Relaxed crystal structures

TmWO4Cl (P-1), relaxed in HSE06:
{"group": "P-1", "cell": {"a": 5.931, "b": 6.491, "c": 6.907, "alpha": 73.73, "beta": 77.28, "gamma": 70.79}, "sites": [["Tm", "2i", 0.2438, 0.2015, 0.3657], ["W", "2i", 0.3772, 0.3567, 0.7656], ["O", "2i", 0.0926, 0.5216, 0.697], ["O", "2i", 0.3506, 0.2537, 0.0301], ["O", "2i", 0.4254, 0.4744, 0.3056], ["O", "2i", 0.4738, 0.1313, 0.6321], ["Cl", "2i", 0.0005, 0.0337, 0.7257]]}

Lu2WO6 (P212121), relaxed in HSE06:
{"group": "P2_12_12_1", "cell": {"a": 8.949, "b": 5.147, "c": 9.783}, "sites": [["W", "4a", 0.2446, 0.2134, 0.4045], ["Lu", "4a", 0.8533, 0.2356, 0.2833], ["Lu", "4a", 0.5306, 0.7895, 0.3768], ["O", "4a", 0.2042, 0.4262, 0.5505], ["O", "4a", 0.0924, 0.3412, 0.2829], ["O", "4a", 0.3648, 0.4837, 0.3191], ["O", "4a", 0.3393, 1.0048, 0.255], ["O", "4a", 0.3904, 0.0555, 0.5137], ["O", "4a", 0.1128, 0.9307, 0.4308]]}

Lu2WO6 (Aea2), relaxed in HSE06:
{"group": "Aea2", "cell": {"a": 5.229, "b": 15.792, "c": 5.543}, "sites": [["W", "4a", 0, 0, 0], ["Lu", "8b", 0.4727, 0.1821, -0.0916], ["O", "8b", 0.2495, 0.2633, 0.1622], ["O", "8b", 0.171, 0.0939, 0.1036], ["O", "8b", 0.2688, 0.95, 0.3097]]}

Lu2WO6 (C2/c), relaxed in HSE06:
{"group": "C2/c", "cell": {"a": 15.498, "b": 5.525, "c": 5.225, "beta": 91.99}, "sites": [["W", "4e", 0, 0.3174, 0.25], ["Lu", "8f", 0.1797, 0.7632, 0.2421], ["O", "8f", 0.0642, 0.395, -0.0489], ["O", "8f", 0.0817, 0.1236, 0.3766], ["O", "8f", 0.2453, 0.497, 0.0008]]}

HgWO4 (C2/c), relaxed in PBEsol:
{"group": "C2/c", "cell": {"a": 11.329, "b": 6.058, "c": 5.146, "beta": 112.97}, "sites": [["Hg", "4c", 0.25, 0.25, 0], ["W", "4e", 0, 0.1871, 0.25], ["O", "8f", 0.0961, 0.092, 0.0287], ["O", "8f", 0.1167, 0.3654, 0.4747]]}

LuOCl (P4/nmm), relaxed in HSE06:
{"group": "P4/nmm", "origin": 2, "cell": {"a": 3.718, "c": 8.146}, "sites": [["Lu", "2c", 0.25, 0.25, 0.1379], ["O", "2a", 0.75, 0.25, 0], ["Cl", "2c", 0.25, 0.25, 0.68]]}
